Relaxed structures from a DFT study of CO2 adsorbed on Si-terminated Mo5Si3(110)

They can include metastable forms and reference structures, such as a clean host or a free molecule. Learned potentials proposed many of the starting structures, and made any amorphous part.

A slab (CMo30O2Si24), relaxed in rev-vdW-DF2 with the first 21 atoms held:
57
Lattice="10.0396 0 0 -0.743 10.012 0 0 0 22.5" pbc="T T F"
Si 9.141 0.834 6
Si 7.344 2.503 6
Si 5.547 4.172 6
Si 3.75 5.84 6
Si 1.953 7.509 6
Si 0.156 9.178 6
Mo 6.842 0.161 7.01
Mo 1.4 1.508 7.01
Mo 3.248 3.498 7.01
Mo 7.846 4.845 7.01
Mo -0.346 6.835 7.01
Mo 4.251 8.183 7.01
Si 4.121 0.834 7.129
Si 0.527 4.172 7.129
Si 6.973 7.509 7.129
Mo 8.93 2.409 8.058
Mo 5.758 2.597 8.058
Mo 5.335 5.746 8.058
Mo 2.164 5.935 8.058
Mo 1.741 9.083 8.058
Mo 8.61 9.272 8.058
Mo 5.019 0.001 9.411
Si 0.78 0.843 9.373
Si 7.479 0.823 9.366
Mo 1.418 3.344 9.434
Si 3.865 4.166 9.373
Si 7.214 4.163 9.378
Mo -0.352 4.988 9.418
Mo 7.861 6.684 9.426
Si 0.287 7.516 9.378
Si 3.638 7.499 9.366
Mo 6.105 8.315 9.421
Mo 3.258 1.636 9.546
Mo 8.934 2.413 10.729
Mo 5.71 2.54 10.738
Mo 5.335 5.715 10.719
Mo 2.16 5.93 10.729
Mo 1.795 9.136 10.737
Mo 8.64 9.275 10.719
Mo 6.925 0.138 11.715
Mo 7.839 4.842 11.721
Mo -0.343 6.843 11.721
Mo 4.28 8.102 11.715
Mo 1.314 1.55 11.788
Mo 3.2 3.581 11.788
Si 0.464 4.23 11.81
Si 6.984 7.498 11.83
Si 4.363 0.611 11.943
Si 0.176 9.17 12.75
Si 9.129 0.826 12.809
Si 7.319 2.492 12.752
Si 5.556 4.152 12.75
Si 3.757 5.853 12.809
Si 1.962 7.535 12.752
O 2.612 2.235 13.312
C 3.631 1.288 13.613
O 3.914 1.024 14.745

A slab (CMo30O2Si24), relaxed in rev-vdW-DF2 with the first 21 atoms held:
57
Lattice="10.0396 0 0 -0.743 10.012 0 0 0 22.5" pbc="T T F"
Si 9.141 0.834 6
Si 7.344 2.503 6
Si 5.547 4.172 6
Si 3.75 5.84 6
Si 1.953 7.509 6
Si 0.156 9.178 6
Mo 6.842 0.161 7.01
Mo 1.4 1.508 7.01
Mo 3.248 3.498 7.01
Mo 7.846 4.845 7.01
Mo -0.346 6.835 7.01
Mo 4.251 8.183 7.01
Si 4.121 0.834 7.129
Si 0.527 4.172 7.129
Si 6.973 7.509 7.129
Mo 8.93 2.409 8.058
Mo 5.758 2.597 8.058
Mo 5.335 5.746 8.058
Mo 2.164 5.935 8.058
Mo 1.741 9.083 8.058
Mo 8.61 9.272 8.058
Mo 5.01 0.021 9.423
Si 0.75 0.834 9.387
Si 7.493 0.858 9.364
Mo 3.237 1.645 9.423
Mo 1.411 3.357 9.435
Si 3.886 4.162 9.377
Si 7.227 4.152 9.389
Mo -0.351 4.992 9.439
Mo 7.847 6.688 9.428
Si 0.266 7.522 9.381
Si 3.625 7.512 9.376
Mo 6.091 8.33 9.421
Mo 5.354 5.768 10.728
Mo 2.151 5.921 10.731
Mo 1.76 9.1 10.725
Mo 8.951 2.429 10.806
Mo 5.723 2.582 10.761
Mo 8.582 9.233 10.775
Mo 6.785 0.11 11.637
Mo 1.481 1.528 11.711
Mo 3.232 3.497 11.729
Mo 7.857 4.921 11.725
Mo -0.356 6.81 11.734
Mo 4.25 8.184 11.731
Si 4.136 0.827 11.843
Si 0.528 4.168 11.852
Si 6.958 7.526 11.853
Si 9.256 0.832 12.752
Si 7.312 2.581 12.754
Si 5.549 4.229 12.761
Si 3.747 5.846 12.758
Si 1.953 7.506 12.757
Si 0.215 9.194 12.756
O 8.759 0.992 14.391
C 7.675 1.845 14.529
O 7.135 2.044 15.58

A slab (CMo30O2Si24), relaxed in rev-vdW-DF2 with the first 21 atoms held:
57
Lattice="10.0396 0 0 -0.743 10.012 0 0 0 22.5" pbc="T T F"
Si 9.141 0.834 6
Si 7.344 2.503 6
Si 5.547 4.172 6
Si 3.75 5.84 6
Si 1.953 7.509 6
Si 0.156 9.178 6
Mo 6.842 0.161 7.01
Mo 1.4 1.508 7.01
Mo 3.248 3.498 7.01
Mo 7.846 4.845 7.01
Mo -0.346 6.835 7.01
Mo 4.251 8.183 7.01
Si 4.121 0.834 7.129
Si 0.527 4.172 7.129
Si 6.973 7.509 7.129
Mo 8.93 2.409 8.058
Mo 5.758 2.597 8.058
Mo 5.335 5.746 8.058
Mo 2.164 5.935 8.058
Mo 1.741 9.083 8.058
Mo 8.61 9.272 8.058
Mo 4.991 0.021 9.417
Si 0.765 0.835 9.377
Si 7.459 0.846 9.362
Mo 3.232 1.657 9.423
Mo 1.404 3.354 9.421
Si 3.88 4.181 9.38
Si 7.221 4.186 9.382
Si 0.269 7.496 9.373
Si 3.623 7.511 9.371
Mo 6.079 8.339 9.407
Mo -0.371 4.993 9.452
Mo 7.832 6.699 9.57
Mo 8.913 2.413 10.745
Mo 5.75 2.609 10.702
Mo 2.162 5.928 10.724
Mo 1.724 9.083 10.707
Mo 8.562 9.228 10.72
Mo 5.402 5.785 10.752
Mo 6.801 0.187 11.695
Mo 1.395 1.486 11.724
Mo 3.244 3.491 11.719
Mo 4.206 8.187 11.721
Si 4.106 0.835 11.832
Si 0.584 4.122 11.807
Mo -0.284 6.824 11.809
Mo 7.901 4.689 11.868
Si 6.775 7.719 11.987
Si 9.13 0.796 12.74
Si 3.772 5.835 12.743
Si 0.132 9.178 12.741
Si 7.278 2.404 12.817
Si 5.513 4.145 12.759
Si 1.974 7.503 12.786
C 8.364 6.358 13.345
O 7.353 7.271 13.556
O 8.256 5.242 13.953

A slab (CMo30O2Si24), relaxed in rev-vdW-DF2 with the first 21 atoms held:
57
Lattice="10.0396 0 0 -0.743 10.012 0 0 0 22.5" pbc="T T F"
Si 9.141 0.834 6
Si 7.344 2.503 6
Si 5.547 4.172 6
Si 3.75 5.84 6
Si 1.953 7.509 6
Si 0.156 9.178 6
Mo 6.842 0.161 7.01
Mo 1.4 1.508 7.01
Mo 3.248 3.498 7.01
Mo 7.846 4.845 7.01
Mo -0.346 6.835 7.01
Mo 4.251 8.183 7.01
Si 4.121 0.834 7.129
Si 0.527 4.172 7.129
Si 6.973 7.509 7.129
Mo 8.93 2.409 8.058
Mo 5.758 2.597 8.058
Mo 5.335 5.746 8.058
Mo 2.164 5.935 8.058
Mo 1.741 9.083 8.058
Mo 8.61 9.272 8.058
Mo 5.004 0.015 9.403
Si 0.788 0.85 9.391
Si 7.46 0.85 9.37
Si 3.859 4.157 9.39
Si 7.227 4.156 9.37
Mo -0.356 4.992 9.402
Mo 7.858 6.687 9.422
Si 0.295 7.503 9.37
Si 3.61 7.515 9.37
Mo 6.086 8.332 9.422
Mo 3.237 1.656 9.481
Mo 1.412 3.35 9.479
Mo 5.724 2.614 10.749
Mo 5.355 5.768 10.674
Mo 1.723 9.115 10.749
Mo 8.589 9.251 10.674
Mo 8.962 2.393 10.75
Mo 2.182 5.904 10.75
Mo 6.823 0.165 11.705
Mo 7.862 4.843 11.705
Mo -0.343 6.819 11.705
Mo 4.247 8.202 11.704
Si 4.188 0.772 11.793
Si 0.456 4.238 11.792
Si 6.972 7.51 11.845
Mo 1.33 1.436 11.894
Mo 3.315 3.574 11.894
Si 7.343 2.504 12.748
Si 1.952 7.51 12.748
Si 9.052 0.729 12.78
Si 5.632 4.275 12.78
Si 3.847 5.937 12.78
Si 0.06 9.085 12.779
C 2.314 2.512 13.626
O 1.533 1.67 14.101
O 3.096 3.354 14.1

A slab (CMo30O2Si24), relaxed in rev-vdW-DF2 with the first 21 atoms held:
57
Lattice="10.0396 0 0 -0.743 10.012 0 0 0 22.5" pbc="T T F"
Si 9.141 0.834 6
Si 7.344 2.503 6
Si 5.547 4.172 6
Si 3.75 5.84 6
Si 1.953 7.509 6
Si 0.156 9.178 6
Mo 6.842 0.161 7.01
Mo 1.4 1.508 7.01
Mo 3.248 3.498 7.01
Mo 7.846 4.845 7.01
Mo -0.346 6.835 7.01
Mo 4.251 8.183 7.01
Si 4.121 0.834 7.129
Si 0.527 4.172 7.129
Si 6.973 7.509 7.129
Mo 8.93 2.409 8.058
Mo 5.758 2.597 8.058
Mo 5.335 5.746 8.058
Mo 2.164 5.935 8.058
Mo 1.741 9.083 8.058
Mo 8.61 9.272 8.058
Mo 5.005 0.016 9.42
Si 0.788 0.846 9.392
Si 7.46 0.844 9.381
Mo 3.242 1.665 9.446
Mo 1.42 3.352 9.447
Si 3.87 4.167 9.392
Si 7.219 4.165 9.38
Mo -0.351 4.99 9.422
Mo 7.856 6.688 9.426
Si 0.289 7.506 9.382
Si 3.619 7.508 9.381
Mo 6.091 8.329 9.426
Mo 8.956 2.419 10.732
Mo 5.346 5.759 10.704
Mo 1.747 9.115 10.74
Mo 8.6 9.266 10.702
Mo 5.713 2.61 10.759
Mo 2.179 5.891 10.757
Mo 6.849 0.165 11.735
Mo 7.866 4.86 11.726
Mo -0.343 6.834 11.732
Mo 4.269 8.204 11.725
Si 4.16 0.795 11.807
Si 0.491 4.196 11.812
Si 6.978 7.513 11.839
Mo 1.41 1.498 11.857
Mo 3.258 3.524 11.913
Si 7.35 2.509 12.749
Si 1.959 7.516 12.747
Si 9.121 0.825 12.761
Si 5.615 4.24 12.773
Si 3.812 5.917 12.775
Si 0.128 9.133 12.754
C 2.14 2.037 13.891
O 2.877 3.134 13.898
O 1.909 1.353 14.87
